Relaxed crystal structures

Fe6BP (C2), relaxed in r2SCAN:
{"group": "C2", "cell": {"a": 12.445, "b": 4.327, "c": 8.534, "beta": 132}, "sites": [["Fe", "4c", 0.0229, 0, 0.3802], ["Fe", "4c", 0.082, 0.2512, 0.97], ["Fe", "4c", 0.0955, 0.763, 0.1858], ["Fe", "4c", 0.1345, 0.4933, 0.6509], ["Fe", "4c", 0.1707, 0.7536, 0.9507], ["Fe", "4c", 0.2049, 0.259, 0.3995], ["B", "4c", 0.027, 0.5106, 0.3227], ["P", "4c", 0.2112, 0.9972, 0.7421]]}

Fe6BP (P21/m), relaxed in r2SCAN:
{"group": "P2_1/m", "cell": {"a": 5.759, "b": 6.754, "c": 4.459, "beta": 91.81}, "sites": [["Fe", "2e", -0.0024, 0.25, 0.9014], ["Fe", "2e", 0.5356, 0.25, 0.6023], ["Fe", "4f", 0.1613, 0.0527, 0.3626], ["Fe", "4f", 0.6875, 0.0531, 0.1511], ["B", "2e", 0.8878, 0.25, 0.426], ["P", "2e", 0.3819, 0.25, 0.0768]]}

Sc3Fe7B2 (P63/mmc), relaxed in r2SCAN:
{"group": "P6_3/mmc", "cell": {"a": 4.988, "c": 14.168}, "sites": [["Sc", "2c", "1/3", "2/3", 0.25], ["Sc", "4f", "1/3", "2/3", 0.035], ["Fe", "2a", 0, 0, 0], ["Fe", "12k", 0.8332, 0.6664, 0.1433], ["B", "2b", 0, 0, 0.25], ["B", "2d", "1/3", "2/3", 0.75]]}
